Relaxed structures: P21/m PbTi3O7(001) on F-43m GaP(111)A

2 cells of PbTi3O7(001) on 4 of GaP(111)A, with [110] along [10-1]; the film is strained by +1.1% and +0.9% in the plane and −0.7% along its normal. The learned potential PET-MAD placed the film on the substrate, for up to three pairs of terminations. DFT then relaxed up to 6 Å on each side of the interface, with the rest of the substrate held and the rest of the film rigid, and the same atoms of each slab alone.

The interface (32 Ga, 56 O, 32 P, 8 Pb and 24 Ti atoms), relaxed in r2SCAN+rVV10:
152
Lattice="7.6854 0 0 3.8427 6.6558 0 0 0 60.48" pbc="T T F"
Ga 1.923 3.33 7.166
P 5.766 1.111 8.141
P 1.926 1.244 8.331
P 3.729 4.374 8.331
P 7.8 4.372 8.33
Ga 5.764 5.55 8.668
Ga 3.981 2.145 9.196
Ga 7.555 2.142 9.193
Ga 9.608 5.703 9.195
P 5.77 5.548 11.233
P 3.853 2.216 11.521
P 7.681 2.215 11.52
P 9.611 5.558 11.52
Ga 1.923 3.331 12.231
Ga 5.767 3.366 12.215
Ga 3.88 6.639 12.217
Ga 7.657 6.64 12.217
P 0 0 14.584
P 3.843 0 14.584
P 1.921 3.328 14.584
P 5.764 3.328 14.584
Ga 1.921 1.109 15.368
Ga 5.764 1.109 15.368
Ga 3.843 4.437 15.368
Ga 7.685 4.437 15.368
P 1.921 1.109 17.721
P 5.764 1.109 17.721
P 3.843 4.437 17.721
P 7.685 4.437 17.721
Ga 3.843 2.219 18.506
Ga 7.685 2.219 18.506
Ga 5.764 5.546 18.506
Ga 9.607 5.546 18.506
P 3.843 2.219 20.859
P 7.685 2.219 20.859
P 5.764 5.546 20.859
P 9.607 5.546 20.859
Ga 0 0 21.643
Ga 3.843 0 21.643
Ga 1.921 3.328 21.643
Ga 5.764 3.328 21.643
P 0 0 23.997
P 3.843 0 23.997
P 1.921 3.328 23.997
P 5.764 3.328 23.997
Ga 1.921 1.109 24.781
Ga 5.764 1.109 24.781
Ga 3.843 4.437 24.781
Ga 7.685 4.437 24.781
P 1.92 1.109 27.131
P 5.752 1.104 27.126
P 3.831 4.43 27.126
P 7.686 4.438 27.155
Ga 3.838 2.217 27.926
Ga 7.676 2.197 27.91
Ga 5.739 5.55 27.91
Ga 9.62 5.556 27.948
P 7.701 2.138 30.271
P 3.802 2.196 30.301
P 5.7 5.601 30.271
P 9.666 5.583 30.287
Ga 5.794 3.345 30.584
Ga 9.537 3.385 30.981
Ga 7.697 6.568 30.982
Pb 11.516 6.649 31.998
O 9.453 3.288 32.794
O 7.567 6.544 32.795
Pb 5.912 3.418 33.888
Ti 4.208 0.251 34.47
Ti 2.318 3.526 34.47
O 5.678 1.302 34.625
O 3.963 4.273 34.627
O 2.92 1.69 34.713
O 8.847 5.111 34.765
O 6.538 3.782 35.936
O 0.727 0.428 36.183
O 9.163 3.086 36.216
O 7.252 6.4 36.216
Ti 2.252 1.302 36.522
Ti 8.115 4.687 36.513
Pb 6.454 1.466 36.962
Pb 4.494 4.859 36.963
O 3.926 2.282 37.286
O 9.735 5.631 37.264
O 7.797 4.497 38.442
O 2.03 1.166 38.494
Ti 3.732 2.179 39.069
Ti 9.496 5.507 39.069
O 5.422 3.156 39.311
O 11.186 6.484 39.311
O 4.639 0.466 39.462
O 2.718 3.794 39.462
Ti 1.085 0.589 40.014
Ti 6.849 3.917 40.014
O 8.021 2.396 40.468
O 6.099 5.723 40.468
O 2.926 1.695 40.937
O 8.69 5.022 40.937
Ti 4.097 0.174 41.386
Ti 2.176 3.502 41.386
O 0.543 0.296 41.939
O 6.307 3.624 41.939
O 5.523 0.942 42.087
O 3.602 4.27 42.087
Ti 7.213 1.904 42.331
Ti 5.291 5.232 42.331
O 8.914 2.924 42.947
O 6.993 6.252 42.947
O 6.973 1.798 44.129
O 5.051 5.126 44.129
Pb 4.508 2.609 44.379
Pb 10.272 5.937 44.379
Ti 8.593 2.763 44.906
Ti 6.672 6.091 44.906
O 1.687 0.963 45.186
O 7.451 4.291 45.186
O 4.398 0.286 45.378
O 2.477 3.614 45.378
O 5.213 3.039 46.564
O 10.977 6.367 46.564
O 7.923 2.356 46.753
O 6.002 5.684 46.753
Ti 1.024 0.552 47.03
Ti 6.789 3.88 47.03
Pb 5.11 0.705 47.563
Pb 3.189 4.033 47.563
O 2.639 1.527 47.811
O 8.403 4.855 47.811
O 0.745 0.414 48.984
O 6.51 3.742 48.984
Ti 2.429 1.4 49.634
Ti 8.193 4.728 49.634
O 4.119 2.369 49.741
O 9.883 5.697 49.741
O 9.15 3.054 50.081
O 7.228 6.381 50.081
Ti 5.502 3.164 50.451
Ti 11.266 6.492 50.451
O 6.592 1.575 50.839
O 4.671 4.903 50.839
O 1.704 0.974 51.518
O 7.468 4.302 51.518
Ti 8.708 2.798 52.072
Ti 6.787 6.125 52.072
O 5.006 2.878 52.335
O 10.77 6.206 52.335
Ti 6.022 1.241 52.611
Ti 4.1 4.569 52.611
O 4.312 0.264 52.85
O 2.39 3.592 52.85
O 7.453 2.076 53.317
O 5.532 5.404 53.317

The strained slab of P21/m PbTi3O7(001) alone (56 O, 8 Pb and 24 Ti atoms), relaxed in r2SCAN+rVV10:
88
Lattice="7.6854 0 0 3.8427 6.6558 0 0 0 33.6" pbc="T T F"
O 8.673 2.767 6.858
O 6.728 6.132 6.859
Pb 0.655 0.382 7.111
Pb 6.512 3.765 7.113
O 5.698 1.029 8.039
O 3.738 4.425 8.037
Ti 4.097 0.156 8.068
Ti 2.18 3.475 8.067
O 2.989 1.729 8.332
O 8.687 5.019 8.3
O 0.795 0.466 9.422
O 6.543 3.785 9.443
O 9.22 3.109 9.861
O 7.299 6.436 9.861
Ti 2.303 1.331 10.125
Ti 8.06 4.655 10.126
Pb 6.339 1.443 10.253
Pb 4.416 4.773 10.252
O 3.948 2.29 10.833
O 9.704 5.614 10.828
O 2.018 1.161 12.017
O 7.781 4.488 12.02
Ti 3.728 2.177 12.631
Ti 9.492 5.505 12.631
O 5.418 3.153 12.873
O 11.182 6.481 12.873
O 4.635 0.463 13.024
O 2.714 3.791 13.024
Ti 1.081 0.586 13.576
Ti 6.845 3.914 13.576
O 8.017 2.393 14.029
O 6.096 5.721 14.029
O 2.922 1.692 14.499
O 8.687 5.02 14.499
Ti 4.093 0.171 14.947
Ti 2.172 3.499 14.947
O 0.539 0.294 15.501
O 6.303 3.622 15.501
O 5.519 0.939 15.648
O 3.598 4.267 15.648
Ti 7.209 1.901 15.893
Ti 5.287 5.229 15.893
O 8.91 2.921 16.509
O 6.989 6.249 16.509
O 6.969 1.796 17.691
O 5.047 5.123 17.691
Pb 4.504 2.607 17.941
Pb 10.268 5.935 17.941
Ti 8.589 2.761 18.467
Ti 6.668 6.088 18.467
O 1.683 0.96 18.748
O 7.447 4.288 18.748
O 4.394 0.284 18.94
O 2.473 3.612 18.94
O 5.209 3.036 20.126
O 10.973 6.364 20.126
O 7.919 2.353 20.315
O 5.998 5.681 20.315
Ti 1.021 0.549 20.591
Ti 6.785 3.877 20.591
Pb 5.106 0.702 21.125
Pb 3.185 4.03 21.125
O 2.635 1.524 21.373
O 8.399 4.852 21.373
O 0.742 0.412 22.546
O 6.506 3.74 22.546
Ti 2.425 1.398 23.196
Ti 8.189 4.726 23.196
O 4.115 2.367 23.303
O 9.879 5.694 23.303
O 9.146 3.051 23.642
O 7.224 6.379 23.642
Ti 5.498 3.161 24.013
Ti 11.262 6.489 24.013
O 6.588 1.572 24.4
O 4.667 4.9 24.4
O 1.7 0.971 25.08
O 7.464 4.299 25.08
Ti 8.704 2.795 25.633
Ti 6.783 6.123 25.633
O 5.002 2.875 25.896
O 10.766 6.203 25.896
Ti 6.018 1.238 26.173
Ti 4.096 4.566 26.173
O 4.308 0.262 26.412
O 2.387 3.589 26.412
O 7.449 2.073 26.879
O 5.528 5.401 26.879

The interface (32 Ga, 56 O, 32 P, 8 Pb and 24 Ti atoms), relaxed in r2SCAN+rVV10:
152
Lattice="7.6854 0 0 3.8427 6.6558 0 0 0 60.48" pbc="T T F"
Ga 1.923 3.33 7.519
P 5.766 1.111 8.493
P 1.926 1.244 8.683
P 3.729 4.374 8.683
P 7.8 4.372 8.683
Ga 5.764 5.55 9.021
Ga 3.981 2.145 9.549
Ga 7.555 2.142 9.545
Ga 9.608 5.703 9.547
P 5.77 5.548 11.586
P 3.853 2.216 11.873
P 7.681 2.215 11.872
P 9.611 5.558 11.872
Ga 1.923 3.331 12.584
Ga 5.767 3.366 12.568
Ga 3.88 6.639 12.569
Ga 7.657 6.64 12.569
P 0 0 14.936
P 3.843 0 14.936
P 1.921 3.328 14.936
P 5.764 3.328 14.936
Ga 1.921 1.109 15.72
Ga 5.764 1.109 15.72
Ga 3.843 4.437 15.72
Ga 7.685 4.437 15.72
P 1.921 1.109 18.074
P 5.764 1.109 18.074
P 3.843 4.437 18.074
P 7.685 4.437 18.074
Ga 3.843 2.219 18.858
Ga 7.685 2.219 18.858
Ga 5.764 5.546 18.858
Ga 9.607 5.546 18.858
P 3.843 2.219 21.211
P 7.685 2.219 21.211
P 5.764 5.546 21.211
P 9.607 5.546 21.211
Ga 0 0 21.996
Ga 3.843 0 21.996
Ga 1.921 3.328 21.996
Ga 5.764 3.328 21.996
P 0 0 24.349
P 3.843 0 24.349
P 1.921 3.328 24.349
P 5.764 3.328 24.349
Ga 1.921 1.109 25.133
Ga 5.764 1.109 25.133
Ga 3.843 4.437 25.133
Ga 7.685 4.437 25.133
P 1.923 1.085 27.465
P 5.769 1.103 27.499
P 3.861 4.442 27.465
P 7.693 4.429 27.522
Ga 3.826 2.224 28.219
Ga 7.703 2.186 28.291
Ga 5.758 5.545 28.336
Ga 9.641 5.541 28.291
P 3.84 2.213 30.565
P 5.438 5.728 30.625
P 7.639 2.07 30.716
P 9.708 5.651 30.717
Ga 9.533 3.364 30.853
Ga 5.79 3.502 31.021
Ga 7.543 6.534 31.021
O 5.92 3.23 32.922
O 7.838 6.551 32.922
Ti 7.588 2.239 33.388
Ti 9.528 5.599 33.391
O 1.565 1.337 33.554
O 3.456 4.613 33.554
O 6.58 0.626 33.734
O 8.497 3.955 33.682
Ti 2.937 0.513 34.302
Ti 4.856 3.837 34.302
O 4.202 1.998 34.785
O 6.111 5.333 34.779
O 6.93 2.642 35.233
O 8.852 5.968 35.232
Ti 6.114 0.894 35.686
Ti 8.035 4.221 35.669
O 2.516 0.753 36.251
O 9.443 3.41 36.346
O 4.437 4.081 36.251
O 7.522 0.083 36.364
Ti 3.439 2.439 36.626
Ti 5.362 5.766 36.626
O 5.157 1.44 37.237
O 7.084 4.765 37.228
O 3.219 2.567 38.422
O 5.141 5.895 38.422
Pb 8.44 1.755 38.672
Pb 10.361 5.083 38.672
Ti 4.84 1.602 39.199
Ti 6.761 4.93 39.199
O 3.698 0.074 39.479
O 5.619 3.402 39.479
O 6.409 0.751 39.671
O 8.33 4.079 39.671
O 1.46 1.326 40.857
O 3.381 4.654 40.857
O 4.17 2.009 41.047
O 6.091 5.337 41.047
Ti 3.035 0.485 41.323
Ti 4.957 3.813 41.323
Pb 7.121 0.332 41.856
Pb 9.042 3.66 41.856
O 6.571 2.838 42.104
O 8.492 6.166 42.104
O 2.714 0.641 43.288
O 4.635 3.969 43.288
Ti 6.329 2.956 43.901
Ti 8.251 6.284 43.901
O 8.019 1.98 44.143
O 9.94 5.308 44.143
O 5.315 1.342 44.294
O 7.236 4.67 44.294
Ti 1.76 1.219 44.846
Ti 3.682 4.547 44.846
O 2.933 2.74 45.3
O 4.854 6.068 45.3
O 3.602 0.113 45.769
O 5.524 3.441 45.769
Ti 4.773 1.634 46.218
Ti 6.694 4.962 46.218
O 1.219 1.511 46.771
O 3.14 4.839 46.771
O 6.199 0.866 46.918
O 8.12 4.194 46.918
Ti 2.125 3.232 47.163
Ti 4.046 6.56 47.163
O 3.838 2.207 47.772
O 5.76 5.535 47.772
O 7.679 0.009 48.958
O 9.601 3.337 48.958
Pb 7.194 2.493 49.546
Pb 9.116 5.821 49.546
Ti 3.56 2.373 49.665
Ti 5.481 5.701 49.665
O 2.406 0.825 49.928
O 4.327 4.153 49.928
O 5.073 1.507 50.363
O 6.994 4.835 50.363
O 2.899 2.759 51.47
O 4.82 6.087 51.47
Ti 1.756 1.201 51.728
Ti 3.677 4.529 51.728
O 7.865 2.106 51.754
O 9.787 5.434 51.754
Pb 5.133 1.469 52.688
Pb 7.055 4.797 52.688
O 2.934 0.521 52.957
O 4.855 3.849 52.957

The strained slab of P21/m PbTi3O7(001) alone (56 O, 8 Pb and 24 Ti atoms), relaxed in r2SCAN+rVV10:
88
Lattice="7.6854 0 0 3.8427 6.6558 0 0 0 33.6" pbc="T T F"
O 6.097 3.104 6.769
O 8.018 6.432 6.769
O 1.573 1.278 7.254
O 3.494 4.606 7.254
Ti 7.535 2.274 7.46
Ti 9.457 5.602 7.46
O 6.634 0.575 7.741
O 8.555 3.903 7.741
Ti 2.936 0.492 8.027
Ti 4.858 3.82 8.026
O 4.191 1.986 8.586
O 6.112 5.314 8.586
O 6.978 2.595 9.235
O 8.9 5.923 9.235
Ti 6.147 0.856 9.632
Ti 8.068 4.184 9.632
O 2.505 0.741 10.012
O 4.426 4.069 10.012
O 7.531 0.06 10.338
O 9.452 3.388 10.338
Ti 3.46 2.413 10.462
Ti 5.381 5.74 10.462
O 5.14 1.434 11.106
O 7.061 4.762 11.106
O 3.234 2.542 12.287
O 5.155 5.87 12.287
Pb 8.454 1.731 12.537
Pb 10.375 5.059 12.537
Ti 4.854 1.577 13.064
Ti 6.776 4.905 13.064
O 3.713 0.049 13.344
O 5.634 3.377 13.344
O 6.423 0.726 13.536
O 8.344 4.054 13.536
O 1.475 1.301 14.722
O 3.396 4.629 14.722
O 4.184 1.984 14.912
O 6.106 5.312 14.912
Ti 3.05 0.46 15.188
Ti 4.971 3.788 15.188
Pb 7.136 0.307 15.721
Pb 9.057 3.635 15.721
O 6.585 2.813 15.969
O 8.507 6.141 15.969
O 2.728 0.617 17.153
O 4.65 3.945 17.153
Ti 6.344 2.932 17.766
Ti 8.265 6.259 17.766
O 8.033 1.955 18.008
O 9.955 5.283 18.008
O 5.329 1.317 18.159
O 7.251 4.645 18.159
Ti 1.775 1.194 18.711
Ti 3.696 4.522 18.711
O 2.947 2.716 19.164
O 4.868 6.043 19.164
O 3.617 0.089 19.634
O 5.538 3.416 19.634
Ti 4.787 1.609 20.082
Ti 6.709 4.937 20.082
O 1.234 1.487 20.636
O 3.155 4.815 20.636
O 6.214 0.841 20.783
O 8.135 4.169 20.783
Ti 2.139 3.207 21.028
Ti 4.06 6.535 21.028
O 3.853 2.182 21.637
O 5.774 5.51 21.637
O 1.93 3.312 22.823
O 3.851 6.64 22.823
Pb 7.209 2.468 23.411
Pb 9.13 5.796 23.411
Ti 3.574 2.349 23.53
Ti 5.495 5.676 23.53
O 2.421 0.8 23.793
O 4.342 4.128 23.793
O 5.088 1.482 24.228
O 7.009 4.81 24.228
O 2.913 2.734 25.335
O 4.834 6.062 25.335
Ti 1.77 1.176 25.593
O 7.88 2.081 25.619
Ti 3.691 4.504 25.593
O 9.801 5.409 25.619
Pb 5.148 1.445 26.553
Pb 7.069 4.773 26.553
O 2.948 0.497 26.822
O 4.87 3.825 26.822

The interface (32 Ga, 56 O, 32 P, 8 Pb and 24 Ti atoms), relaxed in r2SCAN+rVV10:
152
Lattice="7.6854 0 0 3.8427 6.6558 0 0 0 60.48" pbc="T T F"
P 1.968 1.134 7.368
P 5.723 1.132 7.366
P 3.847 4.384 7.363
Ga 7.689 1.789 8.383
Ga 3.846 2.219 8.362
Ga 5.399 5.758 8.378
Ga 9.983 5.757 8.381
P 3.846 2.219 10.721
P 7.688 2.243 10.703
P 5.787 5.536 10.701
P 9.59 5.536 10.7
Ga 0.003 0.001 11.493
Ga 3.846 0.019 11.488
Ga 1.941 3.321 11.488
Ga 5.75 3.321 11.488
P 0 0 13.85
P 3.843 0 13.85
P 1.921 3.328 13.85
P 5.764 3.328 13.85
Ga 1.921 1.109 14.634
Ga 5.764 1.109 14.634
Ga 3.843 4.437 14.634
Ga 7.685 4.437 14.634
P 1.921 1.109 16.987
P 5.764 1.109 16.987
P 3.843 4.437 16.987
P 7.685 4.437 16.987
Ga 3.843 2.219 17.771
Ga 7.685 2.219 17.771
Ga 5.764 5.546 17.771
Ga 9.607 5.546 17.771
P 3.843 2.219 20.125
P 7.685 2.219 20.125
P 5.764 5.546 20.125
P 9.607 5.546 20.125
Ga 0 0 20.909
Ga 3.843 0 20.909
Ga 1.921 3.328 20.909
Ga 5.764 3.328 20.909
P 0 0 23.262
P 3.843 0 23.262
P 1.921 3.328 23.262
P 5.764 3.328 23.262
Ga 1.921 1.109 24.047
Ga 5.764 1.109 24.047
Ga 3.843 4.437 24.047
Ga 7.685 4.437 24.047
P 1.955 1.074 26.398
P 5.774 1.118 26.389
P 3.845 4.438 26.425
P 7.671 4.485 26.397
Ga 7.726 2.243 27.048
Ga 3.85 2.221 27.205
Ga 9.612 5.556 27.196
Ga 5.739 5.532 27.305
P 7.883 2.337 29.318
P 3.82 2.271 29.583
P 9.643 5.496 29.569
P 5.677 5.497 29.802
Ga 7.686 6.651 29.867
Ga 7.562 0.236 30.289
Ga 5.907 3.107 30.302
Ga 9.586 3.308 30.759
P 6.75 1.672 32.068
O 4.039 4.526 33.18
O 5.782 1.096 33.265
Pb 9.436 5.006 33.39
Pb 3.354 1.831 33.505
Ti 5.248 5.179 34.328
O 6.824 6.203 34.266
Ti 7.353 1.957 34.41
O 0.342 0.185 34.6
O 8.96 2.852 34.563
O 6.193 3.485 34.611
O 3.909 2.204 35.762
O 9.696 5.473 35.826
O 4.682 4.855 36.124
O 6.53 1.49 36.159
Ti 5.434 3.046 36.395
Ti 11.169 6.407 36.402
Pb 7.542 6.45 36.534
Pb 1.911 3.229 36.84
O 1.31 0.735 37.13
O 7.12 3.994 37.126
O 5.152 2.922 38.305
O 10.941 6.214 38.319
Ti 1.113 0.586 38.921
Ti 6.878 3.914 38.921
O 2.803 1.563 39.163
O 8.567 4.891 39.163
O 7.785 2.201 39.314
O 5.863 5.529 39.314
Ti 4.23 2.323 39.867
Ti 9.994 5.651 39.867
O 5.402 0.802 40.32
O 3.481 4.13 40.32
O 0.308 0.101 40.79
O 6.072 3.429 40.79
Ti 7.243 1.908 41.238
Ti 5.321 5.236 41.238
O 3.689 2.031 41.792
O 9.453 5.359 41.792
O 8.669 2.677 41.939
O 6.747 6.005 41.939
Ti 4.594 0.311 42.184
Ti 2.673 3.639 42.184
O 6.296 1.331 42.799
O 4.374 4.659 42.799
O 4.354 0.205 43.982
O 2.433 3.533 43.982
Pb 1.889 1.016 44.232
Pb 7.653 4.344 44.232
Ti 5.975 1.17 44.758
Ti 4.053 4.498 44.758
O 4.833 2.698 45.038
O 10.597 6.026 45.038
O 7.543 2.021 45.231
O 5.622 5.349 45.231
O 2.595 1.446 46.416
O 8.359 4.774 46.416
O 5.305 0.763 46.606
O 3.383 4.091 46.606
Ti 4.17 2.287 46.882
Ti 9.934 5.614 46.882
Pb 8.256 2.44 47.415
Pb 6.335 5.768 47.415
O 5.784 3.262 47.664
O 3.863 6.589 47.664
O 3.891 2.149 48.837
O 9.655 5.477 48.837
Ti 5.574 3.135 49.487
Ti 11.338 6.463 49.487
O 1.5 0.776 49.593
O 7.264 4.104 49.593
O 6.531 1.46 49.933
O 4.61 4.788 49.933
Ti 2.884 1.571 50.304
Ti 8.648 4.898 50.304
O 2.052 3.309 50.691
O 7.816 6.637 50.691
O 4.849 2.709 51.37
O 10.613 6.036 51.37
Ti 6.09 1.204 51.924
Ti 4.168 4.532 51.924
O 2.387 1.285 52.187
O 8.151 4.613 52.187
Ti 9.167 2.976 52.463
Ti 7.246 6.304 52.463
O 7.457 1.999 52.702
O 5.536 5.327 52.702
O 4.835 0.482 53.17
O 2.913 3.81 53.17
